Relaxed structures from a DFT study of these cases:
- atomic C on the Al-terminated θ-CuAl2(001) surface; 1.4 C atoms/nm²
- subsurface interstitial C under the Al-terminated θ-CuAl2(001) surface; 1.4 C atoms/nm²
- inward diffusion of C at the Al-terminated θ-CuAl2(001) surface; 1.4 C atoms/nm²
- outward diffusion of C at the Al-terminated θ-CuAl2(001) surface; 1.4 C atoms/nm²
- the transition state for diffusion of C into the Al-terminated θ-CuAl2(001) surface; 1.4 C atoms/nm²

They can include metastable forms, forms that only their symmetry keeps from distorting, and reference structures, such as a clean host or a free molecule. Many lattices were held, and may come from another functional. Learned potentials proposed many of the starting structures, and made any amorphous part.

A slab (48 Al, 1 C and 20 Cu atoms), relaxed in rev-vdW-DF2 with the first 24 atoms held:
69
Lattice="8.5418 0 0 0 8.5418 0 0 0 25.7" pbc="T T F"
Al 2.135 0.783 5.5
Al 5.054 2.135 5.5
Al 7.758 2.135 5.5
Al 2.135 3.488 5.5
Al 6.406 5.054 5.5
Al 0.783 6.406 5.5
Al 3.488 6.406 5.5
Al 6.406 7.758 5.5
Cu 0 0 6.717
Cu 4.271 0 6.717
Cu 0 4.271 6.717
Cu 4.271 4.271 6.717
Al 6.406 0.783 7.934
Al 0.783 2.135 7.934
Al 3.488 2.135 7.934
Al 6.406 3.488 7.934
Al 2.135 5.054 7.934
Al 5.054 6.406 7.934
Al 7.758 6.406 7.934
Al 2.135 7.758 7.934
Cu 0 0 9.15
Cu 4.271 0 9.15
Cu 0 4.271 9.15
Cu 4.271 4.271 9.15
Al 2.134 0.784 10.329
Al 2.135 3.488 10.33
Al 0.762 6.406 10.337
Al 3.462 6.407 10.339
Al 5.053 2.136 10.372
Al 7.773 2.136 10.382
Al 6.425 5.047 10.369
Al 6.425 7.766 10.369
Cu 0.004 0.024 11.586
Cu 0.004 4.248 11.587
Cu 4.293 4.299 11.562
Cu 4.293 8.515 11.562
Al 2.152 4.877 12.719
Al 5.199 6.406 12.746
Al 2.151 7.937 12.719
Al 6.43 0.774 12.764
Al 0.813 2.136 12.809
Al 3.538 2.136 12.762
Al 6.43 3.498 12.764
Al 8.104 6.407 12.88
C 1.605 6.406 13.872
Cu 4.311 4.282 13.976
Cu 4.311 8.53 13.976
Cu 8.516 0.106 14.099
Cu 8.517 4.167 14.099
Al 3.337 6.405 15.073
Al 2.135 0.81 15.247
Al 5.037 2.136 15.168
Al 2.136 3.459 15.248
Al 6.399 5.064 15.195
Al 6.398 7.748 15.194
Al 7.739 2.137 15.352
Al 0.646 6.407 15.604
Cu 4.21 4.305 16.426
Cu 4.21 8.509 16.425
Cu 8.489 -0.001 16.656
Cu 8.49 4.272 16.657
Al 6.289 0.822 17.482
Al 0.93 2.135 17.544
Al 3.556 2.136 17.506
Al 6.289 3.45 17.483
Al 2.14 5.054 17.583
Al 4.664 6.408 17.629
Al 7.321 6.407 17.559
Al 2.14 7.764 17.585

A slab (48 Al, 1 C and 20 Cu atoms), relaxed in rev-vdW-DF2 with the first 24 atoms held:
69
Lattice="8.5418 0 0 0 8.5418 0 0 0 25.7" pbc="T T F"
Al 2.135 0.783 5.5
Al 5.054 2.135 5.5
Al 7.758 2.135 5.5
Al 2.135 3.488 5.5
Al 6.406 5.054 5.5
Al 0.783 6.406 5.5
Al 3.488 6.406 5.5
Al 6.406 7.758 5.5
Cu 0 0 6.717
Cu 4.271 0 6.717
Cu 0 4.271 6.717
Cu 4.271 4.271 6.717
Al 6.406 0.783 7.934
Al 0.783 2.135 7.934
Al 3.488 2.135 7.934
Al 6.406 3.488 7.934
Al 2.135 5.054 7.934
Al 5.054 6.406 7.934
Al 7.758 6.406 7.934
Al 2.135 7.758 7.934
Cu 0 0 9.15
Cu 4.271 0 9.15
Cu 0 4.271 9.15
Cu 4.271 4.271 9.15
Al 2.135 0.761 10.337
Al 5.055 2.137 10.329
Al 7.759 2.137 10.33
Al 2.136 3.461 10.338
Al 6.407 5.054 10.37
Al 0.774 6.427 10.367
Al 3.496 6.427 10.367
Al 6.406 7.775 10.386
Cu 4.293 0.009 11.586
Cu 8.52 0.009 11.587
Cu 0.028 4.296 11.561
Cu 4.244 4.298 11.561
Al 0.611 2.159 12.718
Al 3.665 2.161 12.715
Al 2.135 5.206 12.74
Al 6.406 0.821 12.805
Al 6.406 3.546 12.767
Al 5.044 6.44 12.766
Al 7.769 6.437 12.765
Al 2.135 8.102 12.882
C 2.141 1.623 13.873
Cu 0.012 4.322 13.974
Cu 4.261 4.324 13.974
Cu 4.37 8.532 14.098
Cu 8.439 8.529 14.097
Al 2.136 3.359 15.071
Al 5.084 2.151 15.245
Al 7.731 2.151 15.245
Al 6.408 5.057 15.163
Al 0.792 6.413 15.195
Al 3.477 6.412 15.195
Al 6.405 7.757 15.347
Al 2.135 0.667 15.605
Cu 0.034 4.227 16.423
Cu 4.239 4.227 16.421
Cu 0.002 8.507 16.656
Cu 4.268 8.507 16.658
Al 6.407 0.943 17.542
Al 6.407 3.571 17.494
Al 5.092 6.307 17.478
Al 7.721 6.307 17.48
Al 0.778 2.159 17.587
Al 3.494 2.161 17.587
Al 2.137 4.682 17.622
Al 2.135 7.338 17.561

A slab (48 Al, 1 C and 20 Cu atoms), relaxed in rev-vdW-DF2 with the first 24 atoms held:
69
Lattice="8.5418 0 0 0 8.5418 0 0 0 25.7" pbc="T T F"
Al 2.135 0.783 5.5
Al 5.054 2.135 5.5
Al 7.758 2.135 5.5
Al 2.135 3.488 5.5
Al 6.406 5.054 5.5
Al 0.783 6.406 5.5
Al 3.488 6.406 5.5
Al 6.406 7.758 5.5
Cu 0 0 6.717
Cu 4.271 0 6.717
Cu 0 4.271 6.717
Cu 4.271 4.271 6.717
Al 6.406 0.783 7.934
Al 0.783 2.135 7.934
Al 3.488 2.135 7.934
Al 6.406 3.488 7.934
Al 2.135 5.054 7.934
Al 5.054 6.406 7.934
Al 7.758 6.406 7.934
Al 2.135 7.758 7.934
Cu 0 0 9.15
Cu 4.271 0 9.15
Cu 0 4.271 9.15
Cu 4.271 4.271 9.15
Al 2.136 0.801 10.345
Al 6.406 7.762 10.286
Al 5.028 2.12 10.383
Al 7.783 2.118 10.384
Al 2.138 3.516 10.393
Al 6.408 5.055 10.36
Al 0.775 6.394 10.362
Al 3.498 6.394 10.367
Cu 4.29 4.241 11.595
Cu 8.529 4.232 11.595
Cu 0.058 8.54 11.562
Cu 4.212 8.54 11.564
Al 6.4 0.736 12.714
Al 0.759 2.09 12.822
Al 3.51 2.098 12.816
Al 6.409 3.444 12.82
Al 2.137 4.996 12.823
Al 4.967 6.375 12.756
Al 7.878 6.357 12.751
Al 2.133 7.7 12.79
C 6.433 7.456 13.643
Cu 4.289 4.251 14.048
Cu 8.529 4.243 14.053
Cu 0 8.478 14.061
Cu 4.247 8.49 14.06
Al 5.047 2.084 15.241
Al 7.766 2.084 15.248
Al 2.135 3.409 15.238
Al 2.125 0.685 15.263
Al 6.408 4.874 15.308
Al 0.791 6.332 15.284
Al 3.475 6.336 15.273
Al 6.4 7.587 15.598
Cu 0.03 4.153 16.581
Cu 4.239 4.154 16.57
Cu 4.291 8.443 16.599
Cu 8.515 8.44 16.607
Al 6.402 0.9 17.524
Al 0.832 2.014 17.535
Al 3.442 2.016 17.531
Al 2.137 5.054 17.526
Al 5.062 6.247 17.601
Al 7.734 6.246 17.602
Al 2.134 7.686 17.575
Al 6.402 3.513 17.659

A slab (48 Al, 1 C and 20 Cu atoms), relaxed in rev-vdW-DF2 with the first 24 atoms held:
69
Lattice="8.5418 0 0 0 8.5418 0 0 0 25.7" pbc="T T F"
Al 2.135 0.783 5.5
Al 5.054 2.135 5.5
Al 7.758 2.135 5.5
Al 2.135 3.488 5.5
Al 6.406 5.054 5.5
Al 0.783 6.406 5.5
Al 3.488 6.406 5.5
Al 6.406 7.758 5.5
Cu 0 0 6.717
Cu 4.271 0 6.717
Cu 0 4.271 6.717
Cu 4.271 4.271 6.717
Al 6.406 0.783 7.934
Al 0.783 2.135 7.934
Al 3.488 2.135 7.934
Al 6.406 3.488 7.934
Al 2.135 5.054 7.934
Al 5.054 6.406 7.934
Al 7.758 6.406 7.934
Al 2.135 7.758 7.934
Cu 0 0 9.15
Cu 4.271 0 9.15
Cu 0 4.271 9.15
Cu 4.271 4.271 9.15
Al 5.068 2.136 10.341
Al 2.137 0.77 10.354
Al 7.787 2.135 10.371
Al 2.137 3.499 10.353
Al 6.417 5.04 10.359
Al 0.784 6.405 10.373
Al 3.502 6.406 10.36
Al 6.417 7.771 10.358
Cu 4.282 -0.001 11.547
Cu 4.281 4.27 11.547
Cu 0.016 4.271 11.587
Cu 0.016 8.539 11.586
Al 3.498 2.134 12.738
Al 5.103 6.405 12.729
Al 6.426 0.79 12.756
Al 0.805 2.134 12.796
Al 6.426 3.477 12.755
Al 2.143 5.05 12.755
Al 7.812 6.404 12.806
Al 2.144 7.758 12.754
Cu 4.288 4.291 13.945
Cu 4.287 8.516 13.945
Cu 0.027 0.012 14.038
Cu 0.027 4.254 14.038
Al 5.019 2.132 15.091
Al 3.53 6.404 15.128
Al 2.201 0.783 15.156
Al 7.772 2.132 15.17
Al 2.202 3.478 15.155
Al 6.447 5.049 15.156
Al 0.809 6.404 15.217
Al 6.446 7.758 15.155
Cu 4.383 0.028 16.416
Cu 4.383 4.236 16.415
Cu 0.098 4.294 16.592
Cu 0.098 8.513 16.592
C 7.917 2.129 17.216
Al 1.343 2.133 17.509
Al 2.294 5.076 17.478
Al 4.913 6.402 17.547
Al 7.573 6.404 17.483
Al 2.294 7.726 17.479
Al 6.45 0.739 17.587
Al 6.45 3.521 17.587
Al 4.001 2.133 17.772

A slab (48 Al, 1 C and 20 Cu atoms), relaxed in rev-vdW-DF2 with the first 24 atoms held:
69
Lattice="8.5418 0 0 0 8.5418 0 0 0 25.7" pbc="T T F"
Al 2.135 0.783 5.5
Al 5.054 2.135 5.5
Al 7.758 2.135 5.5
Al 2.135 3.488 5.5
Al 6.406 5.054 5.5
Al 0.783 6.406 5.5
Al 3.488 6.406 5.5
Al 6.406 7.758 5.5
Cu 0 0 6.717
Cu 4.271 0 6.717
Cu 0 4.271 6.717
Cu 4.271 4.271 6.717
Al 6.406 0.783 7.934
Al 0.783 2.135 7.934
Al 3.488 2.135 7.934
Al 6.406 3.488 7.934
Al 2.135 5.054 7.934
Al 5.054 6.406 7.934
Al 7.758 6.406 7.934
Al 2.135 7.758 7.934
Cu 0 0 9.15
Cu 4.271 0 9.15
Cu 0 4.271 9.15
Cu 4.271 4.271 9.15
Al 2.134 0.79 10.334
Al 5.053 2.148 10.363
Al 7.775 2.145 10.37
Al 2.13 3.524 10.379
Al 6.408 5.046 10.372
Al 0.773 6.406 10.378
Al 3.491 6.404 10.367
Al 6.41 7.776 10.364
Cu 4.261 0.003 11.542
Cu 0.018 0.009 11.561
Cu 4.278 4.291 11.577
Cu 8.532 4.288 11.588
Al 6.413 0.789 12.709
Al 3.472 2.154 12.695
Al 2.15 7.762 12.742
Al 0.778 2.165 12.756
Al 6.398 3.482 12.767
Al 2.13 5.057 12.78
Al 5.075 6.447 12.759
Al 7.768 6.427 12.781
Cu 0.059 0.024 13.977
Cu 4.252 0.029 13.956
Cu 8.502 4.282 14.04
Cu 4.291 4.378 14.024
Al 4.85 2.261 15.052
Al 0.852 6.424 15.146
Al 2.198 0.911 15.153
Al 7.838 2.097 15.193
Al 2.134 3.622 15.216
Al 6.393 5.22 15.224
Al 3.572 6.501 15.194
Al 6.473 8.07 15.232
C 6.199 1.395 16.195
Cu 8.455 4.308 16.539
Cu 0.279 8.532 16.485
Cu 4.4 0.26 16.58
Cu 4.334 4.382 16.591
Al 6.339 3.125 17.419
Al 7.726 6.494 17.402
Al 3.242 2.348 17.535
Al 2.117 5.216 17.491
Al 5.092 6.575 17.523
Al 2.388 7.843 17.516
Al 0.613 2.201 17.702
Al 6.824 0.55 17.954

A slab (48 Al, 1 C and 20 Cu atoms), relaxed in rev-vdW-DF2 with the first 24 atoms held:
69
Lattice="8.5418 0 0 0 8.5418 0 0 0 25.7" pbc="T T F"
Al 2.135 0.783 5.5
Al 5.054 2.135 5.5
Al 7.758 2.135 5.5
Al 2.135 3.488 5.5
Al 6.406 5.054 5.5
Al 0.783 6.406 5.5
Al 3.488 6.406 5.5
Al 6.406 7.758 5.5
Cu 0 0 6.717
Cu 4.271 0 6.717
Cu 0 4.271 6.717
Cu 4.271 4.271 6.717
Al 6.406 0.783 7.934
Al 0.783 2.135 7.934
Al 3.488 2.135 7.934
Al 6.406 3.488 7.934
Al 2.135 5.054 7.934
Al 5.054 6.406 7.934
Al 7.758 6.406 7.934
Al 2.135 7.758 7.934
Cu 0 0 9.15
Cu 4.271 0 9.15
Cu 0 4.271 9.15
Cu 4.271 4.271 9.15
Al 2.138 0.776 10.342
Al 5.049 2.133 10.357
Al 7.774 2.137 10.361
Al 2.136 3.495 10.358
Al 6.413 5.044 10.364
Al 0.775 6.397 10.358
Al 3.505 6.405 10.368
Al 6.401 7.764 10.364
Cu 0.001 4.263 11.565
Cu 4.281 4.269 11.56
Cu 4.266 8.536 11.59
Cu 8.538 8.526 11.551
Al 0.8 2.123 12.737
Al 2.142 7.729 12.745
Al 6.405 0.768 12.762
Al 3.486 2.136 12.757
Al 6.412 3.468 12.761
Al 2.139 5.026 12.776
Al 5.049 6.407 12.777
Al 7.761 6.376 12.751
Cu 0.016 8.506 13.949
Cu 4.272 0.005 14.042
Cu 0.007 4.234 14.004
Cu 4.298 4.278 13.984
Al 2.195 3.441 15.11
Al 0.828 6.36 15.142
Al 6.408 7.715 15.126
Al 2.15 0.737 15.155
Al 5.058 2.147 15.18
Al 7.79 2.103 15.161
Al 6.449 5.024 15.164
Al 3.514 6.416 15.211
Cu 8.519 8.485 16.387
Cu 0.148 4.188 16.531
Cu 4.324 4.28 16.487
Cu 4.222 0.036 16.584
Al 1.116 2.024 17.316
Al 6.487 0.789 17.409
Al 2.23 5.178 17.444
Al 5.247 6.427 17.421
Al 6.539 3.512 17.491
Al 7.88 6.354 17.506
Al 4.14 2.292 17.848
Al 1.959 7.77 17.759
C 2.719 0.999 17.93

A slab (48 Al, 1 C and 20 Cu atoms), relaxed in rev-vdW-DF2 with the first 24 atoms held:
69
Lattice="8.5418 0 0 0 8.5418 0 0 0 25.7" pbc="T T F"
Al 2.135 0.783 5.5
Al 5.054 2.135 5.5
Al 7.758 2.135 5.5
Al 2.135 3.488 5.5
Al 6.406 5.054 5.5
Al 0.783 6.406 5.5
Al 3.488 6.406 5.5
Al 6.406 7.758 5.5
Cu 0 0 6.717
Cu 4.271 0 6.717
Cu 0 4.271 6.717
Cu 4.271 4.271 6.717
Al 6.406 0.783 7.934
Al 0.783 2.135 7.934
Al 3.488 2.135 7.934
Al 6.406 3.488 7.934
Al 2.135 5.054 7.934
Al 5.054 6.406 7.934
Al 7.758 6.406 7.934
Al 2.135 7.758 7.934
Cu 0 0 9.15
Cu 4.271 0 9.15
Cu 0 4.271 9.15
Cu 4.271 4.271 9.15
Al 2.123 0.773 10.339
Al 5.044 2.148 10.34
Al 3.497 6.394 10.339
Al 6.419 7.769 10.34
Al 7.763 2.132 10.372
Al 2.138 3.494 10.372
Al 6.403 5.049 10.372
Al 0.777 6.41 10.373
Cu 4.27 0 11.519
Cu 0 0 11.572
Cu 4.27 4.271 11.572
Cu 8.541 4.271 11.569
Al 6.433 0.794 12.737
Al 3.474 2.162 12.736
Al 5.066 6.379 12.736
Al 2.107 7.746 12.737
Al 0.767 2.141 12.795
Al 6.41 3.502 12.794
Al 2.129 5.04 12.795
Al 7.772 6.402 12.796
Cu 4.27 -0.001 13.85
Cu 4.27 4.27 14.041
Cu 8.539 4.271 14.012
Cu -0.001 8.541 14.042
Al 2.114 0.84 15.107
Al 5.11 2.152 15.104
Al 3.43 6.385 15.107
Al 6.424 7.703 15.106
Al 7.848 2.137 15.216
Al 2.131 3.578 15.214
Al 6.406 4.965 15.218
Al 0.692 6.404 15.218
Cu 4.268 8.54 16.124
Cu 0.001 0.001 16.613
Cu 4.27 4.267 16.612
Cu 8.536 4.272 16.628
Al 1.111 2.167 17.432
Al 6.43 3.151 17.427
Al 2.107 5.378 17.431
Al 7.426 6.383 17.43
Al 6.23 0.5 17.744
Al 3.761 1.961 17.738
Al 4.773 6.576 17.74
Al 2.303 8.031 17.739
C 4.265 8.539 18.159
